Relaxed structures: Fm-3m CaTe(100) on P63/m PrBr3(11-20)

3 cells of CaTe(100) on 1 of PrBr3(11-20), with [011] along [0001]; the film is strained by +1.9% and −1.2% in the plane and +0.1% along its normal. The learned potential PET-MAD placed the film on the substrate, for up to three pairs of terminations. DFT then relaxed up to 6 Å on each side of the interface, with the rest of the substrate held and the rest of the film rigid, and the same atoms of each slab alone.

The interface (30 Br, 18 Ca, 10 Pr and 18 Te atoms), relaxed in r2SCAN+rVV10:
76
Lattice="4.4416 0 0 0 13.7427 0 0 0 51.84" pbc="T T F"
Br 3.335 11.335 6.638
Br 1.114 0.577 7.364
Br 1.112 4.038 7.657
Pr 3.33 2.319 8.748
Pr 1.109 11.469 8.668
Br 3.334 9.444 9.523
Br 3.331 13.158 9.945
Br 3.333 4.829 10.573
Br 1.112 2.034 10.852
Br 1.112 7.454 11.45
Br 1.11 11.096 11.838
Pr 1.11 4.581 12.713
Pr 3.331 9.162 12.713
Br 3.331 2.639 13.554
Br 3.331 6.28 13.973
Br 3.331 11.694 14.578
Br 1.11 8.919 14.815
Br 1.11 0.591 15.419
Br 1.11 4.232 15.838
Pr 3.331 2.29 16.68
Pr 1.11 11.452 16.68
Br 3.331 9.511 17.521
Br 3.331 13.152 17.941
Br 3.331 4.823 18.545
Br 1.11 2.048 18.782
Br 1.11 7.462 19.386
Br 1.11 11.103 19.806
Pr 1.11 4.581 20.647
Pr 3.331 9.162 20.647
Br 3.351 2.56 21.44
Br 3.331 6.263 21.858
Br 1.078 8.822 22.771
Br 3.302 11.497 22.834
Br 1.199 0.432 23.481
Br 1.158 4.279 23.657
Pr 3.516 2.222 24.43
Pr 0.992 11.086 25.013
Br 3.155 9.192 25.746
Br 3.246 12.999 26.132
Br 1.576 2.676 26.468
Te 0.576 10.591 28.811
Te 0.442 5.949 29.042
Ca 2.727 8.236 29.066
Ca 2.608 3.638 29.3
Ca 2.686 12.877 29.254
Te 0.364 1.336 29.387
Ca 0.446 5.978 32.275
Te 2.682 8.283 32.256
Ca 0.467 10.542 32.288
Ca 0.434 1.374 32.42
Te 2.656 3.697 32.395
Te 2.67 12.783 32.374
Te 0.449 1.381 35.514
Ca 2.669 3.672 35.514
Te 0.449 5.962 35.514
Ca 2.669 8.252 35.514
Te 0.449 10.543 35.514
Ca 2.669 12.833 35.514
Ca 0.449 1.381 38.697
Te 2.669 3.672 38.697
Ca 0.449 5.962 38.697
Te 2.669 8.252 38.697
Ca 0.449 10.543 38.697
Te 2.669 12.833 38.697
Te 0.451 1.382 41.847
Te 0.451 5.963 41.847
Te 0.451 10.543 41.847
Ca 2.676 3.674 41.898
Ca 2.676 8.255 41.898
Ca 2.676 12.836 41.898
Ca 0.454 1.38 44.937
Ca 0.454 5.961 44.937
Ca 0.454 10.542 44.937
Te 2.673 3.67 45.1
Te 2.673 8.251 45.1
Te 2.673 12.832 45.1

The strained slab of Fm-3m CaTe(100) alone (18 Ca and 18 Te atoms), relaxed in r2SCAN+rVV10:
36
Lattice="4.4416 0 0 0 13.7427 0 0 0 30.24" pbc="T T F"
Te 0.438 1.38 7.126
Te 0.438 5.961 7.126
Te 0.438 10.541 7.126
Ca 2.661 3.67 7.289
Ca 2.661 8.251 7.289
Ca 2.661 12.832 7.289
Ca 0.439 1.381 10.327
Ca 0.439 5.962 10.327
Ca 0.439 10.543 10.327
Te 2.658 3.671 10.379
Te 2.658 8.252 10.379
Te 2.658 12.833 10.379
Te 0.437 1.382 13.528
Ca 2.658 3.672 13.528
Te 0.437 5.963 13.528
Ca 2.658 8.253 13.528
Te 0.437 10.543 13.528
Ca 2.658 12.834 13.528
Ca 0.437 1.382 16.711
Te 2.658 3.672 16.711
Ca 0.437 5.963 16.711
Te 2.658 8.253 16.711
Ca 0.437 10.543 16.711
Te 2.658 12.834 16.711
Te 0.44 1.382 19.861
Ca 2.664 3.675 19.912
Te 0.44 5.963 19.861
Ca 2.664 8.256 19.912
Te 0.44 10.544 19.861
Ca 2.664 12.837 19.912
Ca 0.443 1.381 22.951
Ca 0.443 5.962 22.951
Ca 0.443 10.543 22.951
Te 2.662 3.671 23.114
Te 2.662 8.252 23.114
Te 2.662 12.833 23.114
